Relaxed crystal structures

K2Pb2O3 (I213), relaxed in vdW-DF-cx:
{"group": "I2_13", "cell": {"a": 8.403}, "sites": [["K", "8a", 0.2238, 0.2238, 0.2238], ["Pb", "8a", 0.9902, 0.9902, 0.9902], ["O", "12b", 0.9577, 0, 0.25]]}

Pb2ThO4 (I4/mmm), relaxed in vdW-DF-cx:
{"group": "I4/mmm", "cell": {"a": 4.003, "c": 15.296}, "sites": [["Th", "2a", 0, 0, 0], ["Pb", "4e", 0, 0, 0.3326], ["O", "8g", 0, 0.5, 0.0897]]}

Pb3O2(OH)2 (P-421c), relaxed in vdW-DF-cx:
{"group": "P-42_1c", "cell": {"a": 7.964, "c": 9.278}, "sites": [["Pb", "4c", 0, 0, 0.2807], ["Pb", "8e", 0.3042, 0.1351, 0.0018], ["O", "8e", 0.0785, 0.2023, 0.8715], ["O", "8e", 0.1012, 0.2608, 0.1703], ["H", "8e", 0.1571, 0.3346, 0.2434]]}

KPbOF (F-43m), relaxed in vdW-DF-cx:
{"group": "F-43m", "cell": {"a": 10.651}, "sites": [["Pb", "16e", 0.1165, 0.1165, 0.1165], ["O", "16e", 0.8948, 0.8948, 0.8948], ["K", "16e", 0.6273, 0.6273, 0.6273], ["F", "16e", 0.3865, 0.3865, 0.3865]]}

BaPb2O3 (P-3), relaxed in vdW-DF-cx:
{"group": "P-3", "cell": {"a": 6.142, "c": 8.831}, "sites": [["Pb", "2c", 0, 0, 0.2872], ["Pb", "2d", "1/3", "2/3", 0.3241], ["Ba", "2d", "1/3", "2/3", 0.924], ["O", "6g", 0.2671, 0.3561, 0.1686]]}

BaPb3O4 (P-62c), relaxed in vdW-DF-cx:
{"group": "P-62c", "cell": {"a": 7.768, "c": 6.197}, "sites": [["Ba", "2c", "1/3", "2/3", 0.25], ["Pb", "6h", 0.8289, 0.1691, 0.25], ["O", "2d", "2/3", "1/3", 0.25], ["O", "6g", 0.6053, 0, 0]]}

Pb4Al2O7 (P-3), relaxed in vdW-DF-cx:
{"group": "P-3", "cell": {"a": 5.496, "c": 8.578}, "sites": [["Pb", "2d", "1/3", "2/3", 0.4026], ["Pb", "2d", "1/3", "2/3", 0.8848], ["Al", "2c", 0, 0, 0.204], ["O", "1a", 0, 0, 0], ["O", "6g", 0.316, 0.0172, 0.2692]]}

Pb3O2(OH)2·H2O (P42/nmc), relaxed in vdW-DF-cx:
{"group": "P4_2/nmc", "origin": 2, "cell": {"a": 8.001, "c": 12.313}, "sites": [["Pb", "4c", 0.75, 0.25, 0.0371], ["Pb", "8f", 0.5157, 0.4843, 0.25], ["O", "4d", 0.25, 0.25, 0.0371], ["O", "8g", 0.25, 0.021, 0.8752], ["O", "8g", 0.25, 0.5313, 0.6518], ["H", "8g", 0.25, 0.1087, 0.9329], ["H", "8g", 0.25, 0.1458, 0.5841]]}

Pb3O2(OH)2 (R3c), relaxed in vdW-DF-cx:
{"group": "R3c", "cell": {"a": 12.134, "c": 14.83}, "sites": [["Pb", "18b", 0.1931, 0.1544, 0.1005], ["Pb", "18b", 0.807, 0.8422, 0.8961], ["O", "6a", 0, 0, 0.1795], ["O", "6a", 0, 0, 0.8612], ["O", "18b", 0.2339, 0.1859, 0.9366], ["O", "18b", 0.8202, 0.8562, 0.0452], ["H", "6a", 0, 0, 0.2474], ["H", "18b", 0.3239, 0.2397, 0.9163]]}

Pb3O2(OH)2 (I-4), relaxed in vdW-DF-cx:
{"group": "I-4", "cell": {"a": 8.984, "c": 9.024}, "sites": [["Pb", "4e", 0, 0, 0.2906], ["Pb", "8g", 0.2914, 0.0173, 0.0031], ["O", "8g", 0.1292, 0.1418, 0.865], ["O", "8g", 0.1699, 0.1863, 0.1778], ["H", "8g", 0.2374, 0.246, 0.2417]]}
